Relaxed structures: P63mc CdS(11-20) on F-43m BeSe(110)

3 cells of CdS(11-20) on 8 of BeSe(110), with [1-100] along [1-10]; the film is strained by +1.7% and +1.5% in the plane and −1.7% along its normal. The learned potential PET-MAD placed the film on the substrate, for up to three pairs of terminations. DFT then relaxed up to 6 Å on each side of the interface, with the rest of the substrate held and the rest of the film rigid, and the same atoms of each slab alone.

The interface (80 Be, 54 Cd, 54 S and 80 Se atoms), relaxed in r2SCAN+rVV10:
268
Lattice="7.291 0 0 0 20.622 0 0 0 50.4" pbc="T T F"
Se 0.002 1.208 7.62
Se 3.648 1.208 7.62
Se 0.002 6.363 7.62
Se 3.648 6.363 7.62
Se 0.002 11.519 7.62
Se 3.648 11.519 7.62
Se 0.002 16.674 7.62
Se 3.648 16.674 7.62
Be 1.825 2.209 8.168
Be 5.47 2.209 8.168
Be 1.825 7.365 8.168
Be 5.47 7.365 8.168
Be 1.825 12.52 8.168
Be 5.47 12.52 8.168
Be 1.825 17.676 8.168
Be 5.47 17.676 8.168
Be 0.003 0.011 9.498
Be 3.648 0.011 9.498
Be 0.003 5.167 9.498
Be 3.648 5.167 9.498
Be 0.003 10.322 9.498
Be 3.648 10.322 9.498
Be 0.003 15.478 9.498
Be 3.648 15.478 9.498
Se 1.824 3.871 9.56
Se 5.47 3.871 9.56
Se 1.824 9.027 9.56
Se 5.47 9.027 9.56
Se 1.824 14.182 9.56
Se 5.47 14.182 9.56
Se 1.824 19.338 9.56
Se 5.47 19.338 9.56
Se 0.001 1.28 11.367
Se 3.646 1.28 11.367
Be 1.824 2.573 11.389
Be 5.47 2.573 11.389
Se 0.001 6.436 11.367
Se 3.646 6.436 11.367
Be 1.824 7.729 11.389
Be 5.47 7.729 11.389
Se 0.001 11.591 11.367
Se 3.646 11.591 11.367
Be 1.824 12.884 11.389
Be 5.47 12.884 11.389
Se 0.001 16.747 11.367
Se 3.646 16.747 11.367
Be 1.824 18.04 11.389
Be 5.47 18.04 11.389
Be 0 0 13.188
Be 3.646 0 13.188
Se 1.823 3.867 13.188
Se 5.468 3.867 13.188
Be 0 5.155 13.188
Be 3.646 5.155 13.188
Se 1.823 9.022 13.188
Se 5.468 9.022 13.188
Be 0 10.311 13.188
Be 3.646 10.311 13.188
Se 1.823 14.178 13.188
Se 5.468 14.178 13.188
Be 0 15.466 13.188
Be 3.646 15.466 13.188
Se 1.823 19.333 13.188
Se 5.468 19.333 13.188
Se 0 1.289 15.011
Se 3.646 1.289 15.011
Be 1.823 2.578 15.011
Be 5.468 2.578 15.011
Se 0 6.444 15.011
Se 3.646 6.444 15.011
Be 1.823 7.733 15.011
Be 5.468 7.733 15.011
Se 0 11.6 15.011
Se 3.646 11.6 15.011
Be 1.823 12.889 15.011
Be 5.468 12.889 15.011
Se 0 16.755 15.011
Se 3.646 16.755 15.011
Be 1.823 18.044 15.011
Be 5.468 18.044 15.011
Be 0 0 16.834
Be 3.646 0 16.834
Se 1.823 3.867 16.834
Se 5.468 3.867 16.834
Be 0 5.155 16.834
Be 3.646 5.155 16.834
Se 1.823 9.022 16.834
Se 5.468 9.022 16.834
Be 0 10.311 16.834
Be 3.646 10.311 16.834
Se 1.823 14.178 16.834
Se 5.468 14.178 16.834
Be 0 15.466 16.834
Be 3.646 15.466 16.834
Se 1.823 19.333 16.834
Se 5.468 19.333 16.834
Se 0 1.289 18.657
Se 3.646 1.289 18.657
Be 1.823 2.578 18.657
Be 5.468 2.578 18.657
Se 0 6.444 18.657
Se 3.646 6.444 18.657
Be 1.823 7.733 18.657
Be 5.468 7.733 18.657
Se 0 11.6 18.657
Se 3.646 11.6 18.657
Be 1.823 12.889 18.657
Be 5.468 12.889 18.657
Se 0 16.755 18.657
Se 3.646 16.755 18.657
Be 1.823 18.044 18.657
Be 5.468 18.044 18.657
Be 3.632 5.126 20.439
Se 5.474 9.046 20.442
Be 0.012 15.437 20.439
Se 5.462 19.357 20.442
Be 0.003 0.032 20.539
Be 3.622 0.018 20.454
Se 1.804 3.841 20.493
Se 5.472 3.842 20.465
Be 0.006 5.135 20.47
Se 1.831 9.035 20.48
Be 0.023 10.329 20.454
Be 3.641 10.343 20.539
Se 1.841 14.152 20.493
Se 5.463 14.153 20.465
Be 3.639 15.445 20.469
Se 1.814 19.346 20.48
Se 3.637 6.475 22.232
Be 5.533 7.653 22.16
Se 0.007 16.786 22.232
Be 5.402 17.963 22.159
Se 3.583 1.362 22.273
Be 5.493 2.539 22.295
Se 0.032 6.419 22.284
Be 1.797 7.749 22.303
Se 0.061 11.673 22.273
Be 5.442 12.85 22.294
Se 3.612 16.729 22.284
Be 1.847 18.059 22.302
Be 1.726 2.641 22.413
Be 1.918 12.952 22.413
Se 7.282 1.236 22.48
Se 3.653 11.547 22.48
Be 3.579 4.823 23.593
Be 0.124 10.012 23.585
Be 0.065 15.134 23.593
Be 3.52 20.323 23.584
Se 5.587 8.948 23.913
Se 5.349 19.259 23.912
Se 5.474 3.887 24.027
Se 5.46 14.199 24.026
Be 7.242 5.193 24.164
Se 1.788 8.857 24.236
Be 3.692 15.503 24.164
Se 1.856 19.168 24.236
Se 1.769 3.911 24.276
Be 3.674 9.984 24.311
Se 1.874 14.221 24.277
Be 7.261 20.294 24.31
S 6.76 6.053 26.211
S 4.175 16.363 26.211
Cd 6.362 8.582 26.437
Cd 4.571 18.892 26.435
S 4.054 9.957 26.472
S 6.879 20.268 26.47
S 3.977 2.458 26.559
S 6.956 12.765 26.556
Cd 4.555 4.857 26.697
Cd 6.381 15.166 26.695
Cd 6.294 1.963 27.025
Cd 4.639 12.275 27.028
Cd 0.727 5.363 28.315
S 3.132 6.186 28.333
Cd 2.902 8.736 28.345
Cd 2.916 15.676 28.316
S 0.51 16.496 28.333
Cd 0.741 19.047 28.343
S 0.472 9.423 28.4
S 3.17 19.735 28.398
Cd 2.909 1.653 28.606
S 0.652 2.825 28.644
Cd 0.734 11.963 28.604
S 2.989 13.137 28.644
S 6.687 6.098 30.419
S 4.214 9.551 30.429
S 4.245 16.409 30.422
S 6.718 19.863 30.426
S 4.256 2.712 30.519
Cd 4.261 5.279 30.457
Cd 6.605 8.641 30.523
S 6.676 13.024 30.515
Cd 6.67 15.591 30.457
Cd 4.327 18.952 30.521
Cd 6.612 1.792 30.554
Cd 4.32 12.102 30.554
Cd 3.021 1.819 32.511
S 0.631 2.69 32.511
Cd 0.607 5.255 32.512
S 3.011 6.126 32.511
Cd 3.021 8.693 32.511
S 0.631 9.564 32.511
Cd 0.607 12.129 32.512
S 3.011 13 32.511
Cd 3.021 15.567 32.511
S 0.631 16.438 32.511
Cd 0.607 19.003 32.512
S 3.011 19.874 32.511
Cd 6.666 1.819 34.551
S 4.277 2.69 34.552
Cd 4.253 5.255 34.552
S 6.657 6.126 34.551
Cd 6.666 8.693 34.551
S 4.277 9.564 34.552
Cd 4.253 12.129 34.552
S 6.657 13 34.551
Cd 6.666 15.567 34.551
S 4.277 16.438 34.552
Cd 4.253 19.003 34.552
S 6.657 19.874 34.551
Cd 3.021 1.819 36.592
S 0.631 2.69 36.592
Cd 0.607 5.255 36.593
S 3.011 6.126 36.591
Cd 3.021 8.693 36.592
S 0.631 9.564 36.592
Cd 0.607 12.129 36.593
S 3.011 13 36.591
Cd 3.021 15.567 36.592
S 0.631 16.438 36.592
Cd 0.607 19.003 36.593
S 3.011 19.874 36.591
Cd 6.657 1.782 38.58
S 4.262 2.657 38.648
Cd 4.276 5.218 38.58
Cd 6.657 8.656 38.58
S 4.262 9.531 38.648
Cd 4.276 12.092 38.58
Cd 6.657 15.53 38.58
S 4.262 16.405 38.648
Cd 4.276 18.966 38.58
S 6.67 6.095 38.651
S 6.67 12.969 38.651
S 6.67 19.843 38.651
S 0.598 2.648 40.646
S 3.042 6.086 40.645
S 0.598 9.522 40.646
S 3.042 12.96 40.645
S 0.598 16.396 40.646
S 3.042 19.834 40.645
Cd 3.002 1.792 40.734
Cd 0.643 5.229 40.739
Cd 3.002 8.666 40.734
Cd 0.643 12.102 40.739
Cd 3.002 15.54 40.734
Cd 0.643 18.977 40.739
Cd 6.275 1.483 42.193
Cd 4.66 4.918 42.188
Cd 6.275 8.357 42.193
Cd 4.66 11.792 42.188
Cd 6.275 15.231 42.193
Cd 4.66 18.666 42.188
S 4.174 2.595 42.802
S 6.759 6.033 42.804
S 4.174 9.469 42.802
S 6.759 12.907 42.804
S 4.174 16.343 42.802
S 6.759 19.781 42.804

The strained slab of P63mc CdS(11-20) alone (54 Cd and 54 S atoms), relaxed in r2SCAN+rVV10:
108
Lattice="7.291 0 0 0 20.622 0 0 0 30.24" pbc="T T F"
S 4.174 2.61 6.87
S 6.76 6.048 6.868
S 4.174 9.484 6.87
S 6.761 12.923 6.868
S 4.174 16.358 6.87
S 6.761 19.797 6.868
Cd 6.275 1.498 7.479
Cd 4.661 4.933 7.483
Cd 6.275 8.372 7.479
Cd 4.661 11.807 7.483
Cd 6.275 15.246 7.479
Cd 4.661 18.681 7.483
Cd 3.002 1.806 8.937
Cd 0.643 5.243 8.932
Cd 3.002 8.68 8.937
Cd 0.643 12.117 8.932
Cd 3.002 15.554 8.937
Cd 0.643 18.991 8.932
S 0.599 2.662 9.027
S 3.044 6.1 9.027
S 0.599 9.536 9.027
S 3.044 12.974 9.027
S 0.599 16.41 9.027
S 3.044 19.848 9.027
S 4.263 2.671 11.025
S 6.67 6.109 11.021
S 4.263 9.545 11.025
S 6.67 12.982 11.021
S 4.263 16.419 11.025
S 6.67 19.857 11.021
Cd 6.657 1.796 11.091
Cd 4.276 5.232 11.09
Cd 6.657 8.669 11.091
Cd 4.276 12.106 11.09
Cd 6.657 15.543 11.091
Cd 4.276 18.98 11.09
Cd 3.021 1.832 13.079
S 0.631 2.703 13.08
Cd 0.607 5.268 13.08
S 3.011 6.139 13.079
Cd 3.021 8.706 13.079
S 0.631 9.577 13.08
Cd 0.607 12.142 13.08
S 3.011 13.013 13.079
Cd 3.021 15.58 13.079
S 0.631 16.451 13.08
Cd 0.607 19.016 13.08
S 3.011 19.887 13.079
Cd 6.666 1.832 15.119
S 4.277 2.703 15.12
Cd 4.253 5.268 15.12
S 6.657 6.139 15.119
Cd 6.666 8.706 15.119
S 4.277 9.577 15.12
Cd 4.253 12.142 15.12
S 6.657 13.013 15.119
Cd 6.666 15.58 15.119
S 4.277 16.451 15.12
Cd 4.253 19.016 15.12
S 6.657 19.887 15.119
Cd 3.021 1.832 17.16
S 0.631 2.703 17.16
Cd 0.607 5.268 17.16
S 3.011 6.139 17.159
Cd 3.021 8.706 17.16
S 0.631 9.577 17.16
Cd 0.607 12.142 17.16
S 3.011 13.013 17.159
Cd 3.021 15.58 17.16
S 0.631 16.451 17.16
Cd 0.607 19.016 17.16
S 3.011 19.887 17.159
Cd 6.657 1.795 19.148
Cd 4.276 5.231 19.148
Cd 6.657 8.669 19.148
Cd 4.276 12.105 19.148
Cd 6.657 15.543 19.148
Cd 4.276 18.979 19.148
S 4.262 2.67 19.216
S 6.67 6.108 19.219
S 4.262 9.544 19.216
S 6.67 12.982 19.219
S 4.262 16.418 19.216
S 6.67 19.856 19.219
S 0.598 2.661 21.214
S 3.042 6.099 21.212
S 0.598 9.535 21.214
S 3.042 12.973 21.212
S 0.598 16.409 21.214
S 3.042 19.847 21.212
Cd 3.002 1.805 21.302
Cd 0.643 5.242 21.307
Cd 3.002 8.679 21.302
Cd 0.643 12.116 21.307
Cd 3.002 15.553 21.302
Cd 0.643 18.989 21.307
Cd 6.275 1.496 22.761
Cd 4.66 4.931 22.756
Cd 6.275 8.37 22.761
Cd 4.66 11.805 22.756
Cd 6.275 15.244 22.761
Cd 4.66 18.679 22.756
S 4.174 2.608 23.37
S 6.759 6.046 23.372
S 4.174 9.482 23.37
S 6.759 12.92 23.372
S 4.174 16.356 23.37
S 6.759 19.794 23.372
